Relaxed surfaces of Li2Cr2O7 (P-3)

Miller indices refer to the conventional cell with roughly a = 5.0 Å, c = 10.5 Å. A slab's termination, or an adsorbate's site, needn't be the most stable one. Unless it was free, the lattice is the bulk crystal's, which may come from another functional.

A (0001) slab (4 Cr, 4 Li and 14 O atoms), relaxed in r2SCAN+rVV10:
22
Lattice="4.9475 0 0 -2.4737 4.2846 0 0 0 25.2647" pbc="T T F"
O 0 2.856 7.192
Cr 0 2.856 8.751
O -0.629 1.408 9.318
O 1.569 3.036 9.318
O -0.94 4.125 9.318
Li 2.474 1.428 9.945
Cr 0 0 10.768
O 3.467 0.113 11.453
O 0.838 1.225 11.453
O 3.116 2.946 11.453
Li 0 2.856 12.423
Li 2.474 1.428 12.841
O -0.642 1.339 13.812
O 1.635 3.059 13.812
O -0.993 4.171 13.812
Cr 0 0 14.496
Li 0 2.856 15.32
O 3.414 0.159 15.947
O 0.905 1.248 15.947
O 3.103 2.877 15.947
Cr 2.474 1.428 16.514
O 2.474 1.428 18.073
